Relaxed structures from a DFT study of these cases, among others:
- the reaction ScCl* + F* + HCl(g) → ScCl2* + HF(g) at a top Sc atom (originally bonded to 6 F) on ScF3(100) at its sixfold site
- the reaction ScCl2* + F* → Sc vacancy + ScFCl2(g) at a top Sc atom (originally bonded to 6 F) on ScF3(100) at its sixfold site
- the reaction Sc* + 3 F* → Sc vacancy + ScF3(g) at a top Sc atom (originally bonded to 6 F) on ScF3(100) at its sixfold site
- the reaction Sc* + 3 F* + 2 HCl(g) → Sc vacancy + ScFCl2(g) + 2 HF(g) at a top Sc atom (originally bonded to 6 F) on ScF3(100) at its sixfold site
- the etch reaction ScF3(s) + 2 HCl(g) → ScFCl2(g) + 2 HF(g) of bulk ScF3 (Pm-3m)
- the reaction ScCl* + F* + SiCl4(g) → ScCl2* + SiFCl3(g) at a top Sc atom (originally bonded to 6 F) on ScF3(100) at its sixfold site
- the reaction Sc* + 3 F* + 2 SiCl4(g) → Sc vacancy + ScFCl2(g) + 2 SiFCl3(g) at a top Sc atom (originally bonded to 6 F) on ScF3(100) at its sixfold site
- a top Sc atom (originally bonded to 6 F) carrying 1 Cl (the surface has 1 F fewer) on ScF3(100) at its sixfold site

They can include metastable forms and reference structures, such as a clean host or a free molecule. Learned potentials proposed many of the starting structures, and made any amorphous part.

A slab (Cl2F88Sc30), relaxed in r2SCAN+rVV10 with the first 35 atoms held:
120
Lattice="12.7155 0 0 0 12.7155 0 0 0 32.5" pbc="T T F"
F 8.837 1.39 6.002
F 1.21 3.934 6.002
F 6.298 6.477 6
F 11.379 9.02 6.001
F 3.749 11.561 6.002
Sc 8.912 1.263 7.825
Sc 1.282 3.806 7.824
Sc 6.368 6.349 7.822
Sc 11.455 8.892 7.823
Sc 3.825 11.435 7.824
F 10.866 0.598 7.906
F 0.639 1.844 7.917
F 3.237 3.141 7.907
F 5.725 4.387 7.915
F 8.323 5.684 7.906
F 10.812 6.931 7.918
F 0.694 8.227 7.903
F 3.183 9.474 7.919
F 5.78 10.771 7.904
F 8.268 12.017 7.918
F 4.487 0.663 8.087
F 6.963 1.904 8.101
F 9.573 3.205 8.089
F 12.049 4.447 8.099
F 1.943 5.748 8.091
F 4.419 6.989 8.096
F 7.029 8.292 8.088
F 9.506 9.533 8.1
F 12.117 10.835 8.087
F 1.877 12.076 8.102
Sc 0.005 0.001 8.293
Sc 5.091 2.544 8.293
Sc 10.177 5.087 8.293
Sc 2.548 7.63 8.292
Sc 7.634 10.173 8.293
F 8.997 1.157 9.99
F 1.359 3.677 9.975
F 6.438 6.237 9.97
F 11.543 8.81 9.968
F 3.927 11.319 9.987
F 12.616 0.137 10.208
F 4.949 2.684 10.201
F 10.087 5.203 10.204
F 2.467 7.773 10.206
F 7.519 10.316 10.208
F 6.962 1.861 11.85
Sc 1.292 3.803 11.926
Sc 6.373 6.348 11.924
Sc 11.449 8.889 11.92
Sc 3.815 11.435 11.941
F 1.886 12.032 11.87
F 4.42 0.64 12.05
Sc 8.897 1.262 11.964
F 9.528 3.186 12.047
F 12.081 4.402 11.968
F 1.883 5.73 11.986
F 4.44 6.949 11.989
F 6.959 8.276 11.978
F 9.523 9.492 11.951
F 10.866 6.978 12.13
F 12.047 10.822 12.066
F 10.831 0.66 12.217
F 0.684 1.89 12.214
F 3.196 3.204 12.237
F 5.775 4.438 12.174
F 8.287 5.755 12.221
F 0.649 8.305 12.215
F 3.23 9.519 12.213
F 8.32 12.05 12.202
Sc 0.016 12.707 12.243
Sc 5.11 2.533 12.256
Sc 10.193 5.074 12.262
Sc 2.552 7.618 12.264
Sc 7.635 10.16 12.269
F 5.723 10.843 12.297
F 8.558 1.447 13.97
F 1.199 3.943 13.997
F 6.286 6.487 13.99
F 11.324 8.965 13.99
F 3.569 11.594 14.014
F 5.241 2.466 14.209
F 10.343 5.06 14.207
F 2.589 7.466 14.216
F 7.756 9.948 14.211
F 0.398 12.524 14.205
F 10.794 0.649 14.986
Sc 9.013 1.225 15.886
Sc 1.32 3.8 15.906
Sc 6.399 6.348 15.904
Sc 11.458 8.886 15.901
Sc 3.885 11.416 15.904
F 8.279 5.719 16.042
F 3.276 9.528 16.01
F 5.727 10.767 16.001
F 8.383 12.041 15.957
Sc 12.368 0.106 16.074
F 4.568 0.543 16.134
F 0.523 1.942 16.083
F 3.163 3.088 16.073
F 9.64 3.113 16.068
F 0.638 8.347 16.112
F 11.931 10.841 16.126
F 5.797 4.468 16.159
F 10.914 7.009 16.165
F 7.152 1.845 16.344
Sc 5.19 2.499 16.348
F 12.203 4.439 16.327
Sc 10.223 5.052 16.345
F 1.958 5.638 16.277
F 4.532 6.943 16.272
F 7.021 8.185 16.319
Sc 7.685 10.151 16.348
Sc 2.583 7.614 16.351
F 9.615 9.432 16.373
Cl 1.85 12.077 17.185
Cl 10.693 0.646 17.822
F 4.99 2.564 18.163
F 10.066 5.102 18.167
F 2.506 7.769 18.171
F 7.513 10.389 18.152

A slab (Cl2F88Sc30), relaxed in r2SCAN+rVV10 with the first 35 atoms held:
120
Lattice="12.7155 0 0 0 12.7155 0 0 0 32.5" pbc="T T F"
F 8.837 1.39 6.002
F 1.21 3.934 6.002
F 6.298 6.477 6
F 11.379 9.02 6.001
F 3.749 11.561 6.002
Sc 8.912 1.263 7.825
Sc 1.282 3.806 7.824
Sc 6.368 6.349 7.822
Sc 11.455 8.892 7.823
Sc 3.825 11.435 7.824
F 10.866 0.598 7.906
F 0.639 1.844 7.917
F 3.237 3.141 7.907
F 5.725 4.387 7.915
F 8.323 5.684 7.906
F 10.812 6.931 7.918
F 0.694 8.227 7.903
F 3.183 9.474 7.919
F 5.78 10.771 7.904
F 8.268 12.017 7.918
F 4.487 0.663 8.087
F 6.963 1.904 8.101
F 9.573 3.205 8.089
F 12.049 4.447 8.099
F 1.943 5.748 8.091
F 4.419 6.989 8.096
F 7.029 8.292 8.088
F 9.506 9.533 8.1
F 12.117 10.835 8.087
F 1.877 12.076 8.102
Sc 0.005 0.001 8.293
Sc 5.091 2.544 8.293
Sc 10.177 5.087 8.293
Sc 2.548 7.63 8.292
Sc 7.634 10.173 8.293
F 9.006 1.178 9.978
F 1.375 3.778 9.986
F 6.438 6.242 9.972
F 11.542 8.868 9.991
F 3.872 11.35 9.97
F 12.606 0.034 10.214
F 4.999 2.683 10.207
F 10.063 5.103 10.203
F 2.454 7.708 10.213
F 7.562 10.305 10.203
Sc 8.913 1.278 11.931
Sc 1.284 3.807 11.944
Sc 6.37 6.361 11.926
F 10.836 6.966 11.945
Sc 3.829 11.444 11.922
F 4.439 0.652 12.014
F 0.665 1.894 11.973
F 6.997 1.907 11.957
F 12.085 4.437 12.033
F 4.449 6.977 11.962
F 6.998 8.28 12.008
Sc 11.457 8.886 11.968
F 9.544 9.554 12.018
F 1.898 12.058 12.042
F 9.548 3.185 12.095
F 10.815 0.644 12.244
F 3.191 3.196 12.243
F 5.746 4.455 12.199
F 1.901 5.72 12.164
F 8.268 5.736 12.207
F 0.663 8.293 12.226
F 3.213 9.54 12.152
F 5.729 10.833 12.169
F 12.083 10.82 12.164
F 8.287 12.093 12.162
Sc 0.01 0.012 12.256
Sc 5.103 2.545 12.268
Sc 10.186 5.1 12.265
Sc 2.563 7.632 12.282
Sc 7.644 10.18 12.261
F 8.796 1.369 14.002
F 1.127 3.679 14.027
F 6.273 6.506 13.992
F 11.257 8.596 13.978
F 3.772 11.544 13.995
F 0.205 0.379 14.223
F 5.237 2.397 14.218
F 10.245 5.16 14.222
F 2.742 7.6 14.232
F 7.635 10.142 14.21
F 12.089 10.79 14.996
Sc 8.922 1.332 15.912
Sc 1.308 3.88 15.935
Sc 6.376 6.406 15.908
Sc 11.5 9.012 15.896
Sc 3.839 11.474 15.909
F 3.19 3.237 15.951
F 0.678 8.36 15.964
F 10.776 0.519 16.103
F 5.784 4.511 16.095
F 8.249 5.777 16.144
F 9.612 9.639 16.102
F 5.714 10.899 16.123
Sc 12.615 12.362 16.093
F 9.64 3.159 16.154
F 12.176 4.559 16.163
F 1.963 5.701 16.177
F 7.014 8.26 16.22
F 3.303 9.599 16.246
F 1.879 11.919 16.164
F 8.273 12.189 16.161
F 4.384 0.622 16.284
F 7.086 1.945 16.337
Sc 5.107 2.578 16.348
F 10.872 7.147 16.323
Sc 7.672 10.219 16.349
Sc 10.223 5.185 16.367
F 4.537 6.994 16.363
Sc 2.574 7.678 16.373
Cl 0.651 1.843 17.204
Cl 12.068 10.685 17.835
F 4.941 2.703 18.165
F 10.142 5.045 18.187
F 2.357 7.668 18.187
F 7.637 10.253 18.177

A slab (Cl2F88Sc30), relaxed in r2SCAN+rVV10 with the first 35 atoms held:
120
Lattice="12.7155 0 0 0 12.7155 0 0 0 32.5" pbc="T T F"
F 8.837 1.39 6.002
F 1.21 3.934 6.002
F 6.298 6.477 6
F 11.379 9.02 6.001
F 3.749 11.561 6.002
Sc 8.912 1.263 7.825
Sc 1.282 3.806 7.824
Sc 6.368 6.349 7.822
Sc 11.455 8.892 7.823
Sc 3.825 11.435 7.824
F 10.866 0.598 7.906
F 0.639 1.844 7.917
F 3.237 3.141 7.907
F 5.725 4.387 7.915
F 8.323 5.684 7.906
F 10.812 6.931 7.918
F 0.694 8.227 7.903
F 3.183 9.474 7.919
F 5.78 10.771 7.904
F 8.268 12.017 7.918
F 4.487 0.663 8.087
F 6.963 1.904 8.101
F 9.573 3.205 8.089
F 12.049 4.447 8.099
F 1.943 5.748 8.091
F 4.419 6.989 8.096
F 7.029 8.292 8.088
F 9.506 9.533 8.1
F 12.117 10.835 8.087
F 1.877 12.076 8.102
Sc 0.005 0.001 8.293
Sc 5.091 2.544 8.293
Sc 10.177 5.087 8.293
Sc 2.548 7.63 8.292
Sc 7.634 10.173 8.293
F 8.904 1.173 9.997
F 1.304 3.696 9.975
F 6.409 6.222 9.976
F 11.493 8.804 9.994
F 3.805 11.367 9.996
F 0.018 0.082 10.215
F 5.068 2.684 10.206
F 10.117 5.231 10.207
F 2.471 7.76 10.209
F 7.705 10.324 10.19
F 9.617 3.161 11.95
Sc 1.274 3.807 11.928
Sc 6.372 6.371 11.93
F 7.116 8.242 11.865
F 5.715 10.689 11.928
F 10.783 0.523 12.024
F 4.515 0.635 12.025
Sc 8.907 1.264 11.978
F 12.104 4.516 12.045
F 1.977 5.7 12.004
F 4.48 7.082 12.023
Sc 11.443 8.881 11.95
Sc 3.836 11.441 11.972
F 7.017 1.985 12.121
F 3.151 3.114 12.117
F 9.566 9.626 12.096
F 12.181 10.764 12.077
F 0.568 1.922 12.209
F 5.655 4.507 12.207
F 8.237 5.644 12.207
F 10.734 7.008 12.193
F 0.601 8.18 12.217
F 3.088 9.57 12.223
Sc 7.624 10.17 12.212
F 1.933 12.149 12.165
F 8.146 12.111 12.203
Sc 5.09 2.56 12.261
Sc 10.169 5.065 12.268
Sc 2.548 7.628 12.271
Sc 12.706 12.705 12.256
F 9.071 1.45 14.022
F 1.285 3.882 14.008
F 6.382 6.63 14.009
F 11.335 8.937 14.033
F 4.253 11.421 13.979
F 12.369 0.013 14.229
F 5.028 2.591 14.208
F 10.213 4.926 14.226
F 2.597 7.47 14.222
F 7.388 9.801 14.161
F 8.635 11.85 14.922
F 1.996 11.981 15.007
Sc 8.783 0.947 15.926
Sc 1.295 3.769 15.923
Sc 6.428 6.504 15.93
Sc 11.415 8.793 15.938
Sc 3.78 11.486 15.897
F 6.963 1.684 15.987
F 3.201 9.563 16.026
F 4.372 0.663 16.128
F 0.866 1.782 16.086
F 5.803 4.592 16.105
F 0.563 8.16 16.133
Sc 7.707 10.425 16.054
Sc 0.399 12.497 16.096
F 9.379 2.931 16.242
F 12.107 4.227 16.247
F 8.253 5.759 16.158
F 10.79 6.932 16.158
F 12.274 10.632 16.169
F 5.731 10.881 16.248
Sc 5.132 2.595 16.321
F 3.172 3.245 16.275
F 1.871 5.64 16.267
F 4.55 7.039 16.282
Sc 10.116 4.859 16.351
Sc 2.558 7.623 16.351
F 7.083 8.388 16.412
F 9.584 9.593 16.355
Cl 10.941 0.479 17.162
F 8.008 12.088 17.178
Cl 2.093 11.973 17.845
F 5.303 2.608 18.143
F 10.147 5.009 18.173
F 2.513 7.739 18.176

A slab (Cl2F88Sc30), relaxed in r2SCAN+rVV10 with the first 35 atoms held:
120
Lattice="12.7155 0 0 0 12.7155 0 0 0 32.5" pbc="T T F"
F 8.837 1.39 6.002
F 1.21 3.934 6.002
F 6.298 6.477 6
F 11.379 9.02 6.001
F 3.749 11.561 6.002
Sc 8.912 1.263 7.825
Sc 1.282 3.806 7.824
Sc 6.368 6.349 7.822
Sc 11.455 8.892 7.823
Sc 3.825 11.435 7.824
F 10.866 0.598 7.906
F 0.639 1.844 7.917
F 3.237 3.141 7.907
F 5.725 4.387 7.915
F 8.323 5.684 7.906
F 10.812 6.931 7.918
F 0.694 8.227 7.903
F 3.183 9.474 7.919
F 5.78 10.771 7.904
F 8.268 12.017 7.918
F 4.487 0.663 8.087
F 6.963 1.904 8.101
F 9.573 3.205 8.089
F 12.049 4.447 8.099
F 1.943 5.748 8.091
F 4.419 6.989 8.096
F 7.029 8.292 8.088
F 9.506 9.533 8.1
F 12.117 10.835 8.087
F 1.877 12.076 8.102
Sc 0.005 0.001 8.293
Sc 5.091 2.544 8.293
Sc 10.177 5.087 8.293
Sc 2.548 7.63 8.292
Sc 7.634 10.173 8.293
F 8.995 1.131 9.992
F 1.345 3.716 9.989
F 6.395 6.22 9.971
F 11.519 8.799 9.974
F 3.912 11.306 9.971
F 12.591 0.128 10.203
F 4.992 2.717 10.2
F 10.141 5.227 10.203
F 2.485 7.741 10.216
F 7.54 10.347 10.203
F 6.975 1.859 11.886
Sc 1.293 3.8 11.948
Sc 6.366 6.352 11.925
F 6.943 8.283 11.906
Sc 11.437 8.885 11.927
Sc 3.81 11.447 11.921
F 1.875 12.023 11.858
F 4.41 0.655 11.971
Sc 8.905 1.257 11.967
F 9.536 3.181 11.966
F 9.511 9.488 11.985
F 12.086 4.412 12.054
F 1.878 5.729 12.078
F 8.28 5.755 12.147
F 4.432 6.949 12.052
F 12.042 10.817 12.061
F 10.829 0.643 12.241
F 0.684 1.882 12.16
F 3.207 3.21 12.216
F 5.772 4.445 12.237
F 10.858 6.975 12.191
F 0.641 8.303 12.192
F 3.22 9.533 12.222
F 5.713 10.854 12.249
F 8.312 12.05 12.243
Sc 0.011 12.705 12.234
Sc 5.115 2.532 12.254
Sc 10.178 5.065 12.261
Sc 2.544 7.63 12.285
Sc 7.616 10.16 12.256
F 8.703 1.492 13.983
F 1.244 3.798 14.028
F 6.386 6.558 13.992
F 11.358 8.999 13.996
F 3.594 11.683 13.981
F 5.255 2.357 14.197
F 10.146 4.986 14.208
F 2.549 7.547 14.248
F 7.623 9.894 14.19
F 0.385 12.569 14.199
F 10.975 0.811 15.11
F 8.327 12.047 15.761
Sc 9.07 1.185 15.91
Sc 1.403 3.959 15.942
Sc 6.396 6.399 15.909
Sc 11.382 8.851 15.907
Sc 3.697 11.556 15.897
F 3.278 3.298 15.953
F 5.832 4.499 16.036
F 5.588 10.893 16.027
F 12.207 4.529 16.062
F 10.803 6.997 16.077
F 3.157 9.654 16.06
Sc 12.476 12.677 16.132
F 9.646 3.07 16.245
F 8.255 5.743 16.199
F 4.513 6.997 16.239
F 0.563 8.284 16.189
F 12.05 10.741 16.193
F 4.353 0.658 16.291
F 7.169 1.81 16.314
Sc 5.227 2.546 16.324
Sc 10.21 5.024 16.345
F 9.55 9.503 16.282
Sc 7.568 10.226 16.299
F 1.962 5.76 16.392
Sc 2.572 7.729 16.388
F 6.969 8.245 16.36
F 1.777 12.03 16.377
Cl 0.748 1.983 17.246
Cl 10.565 0.215 17.803
F 5.057 2.746 18.134
F 7.52 10.526 18.101
F 10.308 5.144 18.168
F 2.581 7.914 18.207

A slab (Cl2F88Sc30), relaxed in r2SCAN+rVV10 with the first 35 atoms held:
120
Lattice="12.7155 0 0 0 12.7155 0 0 0 32.5" pbc="T T F"
F 8.837 1.39 6.002
F 1.21 3.934 6.002
F 6.298 6.477 6
F 11.379 9.02 6.001
F 3.749 11.561 6.002
Sc 8.912 1.263 7.825
Sc 1.282 3.806 7.824
Sc 6.368 6.349 7.822
Sc 11.455 8.892 7.823
Sc 3.825 11.435 7.824
F 10.866 0.598 7.906
F 0.639 1.844 7.917
F 3.237 3.141 7.907
F 5.725 4.387 7.915
F 8.323 5.684 7.906
F 10.812 6.931 7.918
F 0.694 8.227 7.903
F 3.183 9.474 7.919
F 5.78 10.771 7.904
F 8.268 12.017 7.918
F 4.487 0.663 8.087
F 6.963 1.904 8.101
F 9.573 3.205 8.089
F 12.049 4.447 8.099
F 1.943 5.748 8.091
F 4.419 6.989 8.096
F 7.029 8.292 8.088
F 9.506 9.533 8.1
F 12.117 10.835 8.087
F 1.877 12.076 8.102
Sc 0.005 0.001 8.293
Sc 5.091 2.544 8.293
Sc 10.177 5.087 8.293
Sc 2.548 7.63 8.292
Sc 7.634 10.173 8.293
F 8.99 1.161 10.004
F 1.34 3.689 9.98
F 6.43 6.261 9.976
F 11.581 8.795 9.968
F 3.882 11.342 9.99
F 12.607 0.14 10.206
F 4.966 2.679 10.202
F 10.094 5.19 10.209
F 2.448 7.765 10.207
F 7.545 10.313 10.198
F 9.551 9.594 11.791
F 7.005 1.966 11.888
Sc 1.289 3.812 11.933
Sc 6.359 6.353 11.929
Sc 11.436 8.907 11.916
F 1.917 12.134 11.883
Sc 8.904 1.271 11.98
F 12.105 4.502 12.014
F 1.959 5.712 11.993
F 4.459 7.041 12.005
F 7.038 8.255 12.038
Sc 3.82 11.442 11.966
F 4.519 0.622 12.058
F 9.609 3.168 12.086
F 10.763 7.025 12.137
F 5.721 10.746 12.102
F 12.127 10.803 12.069
Sc 0.023 0.001 12.24
F 10.804 0.585 12.227
F 0.589 1.934 12.214
F 3.168 3.127 12.219
F 5.678 4.478 12.164
F 8.247 5.677 12.209
F 0.602 8.23 12.248
F 3.138 9.548 12.2
Sc 7.648 10.167 12.227
F 8.227 12.085 12.231
Sc 5.108 2.538 12.257
Sc 10.184 5.092 12.269
Sc 2.536 7.633 12.263
F 8.609 1.411 14.004
F 1.247 3.945 14.009
F 6.282 6.466 14.009
F 11.221 9.026 14
F 3.655 11.564 14.019
F 8.241 9.836 14.119
F 5.257 2.507 14.209
F 10.291 5.129 14.223
F 2.578 7.484 14.218
F 0.396 12.547 14.196
F 6 10.707 14.74
F 10.849 0.641 15.04
Sc 4.364 11.269 15.85
Sc 9.086 1.246 15.918
Sc 1.357 3.832 15.919
Sc 6.368 6.342 15.92
Sc 11.364 8.959 15.912
F 3.546 9.452 15.984
Sc 7.548 10.198 15.976
Sc 12.486 0.108 16.093
F 4.845 0.469 16.067
F 0.549 1.985 16.145
F 3.198 3.093 16.085
F 9.687 3.139 16.065
F 8.262 5.774 16.135
F 0.568 8.405 16.061
F 8.328 12.051 16.054
F 5.825 4.458 16.173
F 10.834 7.085 16.216
F 6.969 8.259 16.236
F 11.898 10.875 16.189
Sc 5.234 2.467 16.338
F 12.222 4.504 16.277
F 1.976 5.678 16.293
F 4.51 6.907 16.329
Sc 2.557 7.679 16.331
F 7.235 1.902 16.367
Sc 10.233 5.091 16.354
F 9.48 9.533 16.468
Cl 2.047 12.027 16.899
F 5.947 10.745 17.124
Cl 10.756 0.667 17.85
F 2.417 7.869 18.144
F 5.011 2.508 18.153
F 10.12 5.096 18.181
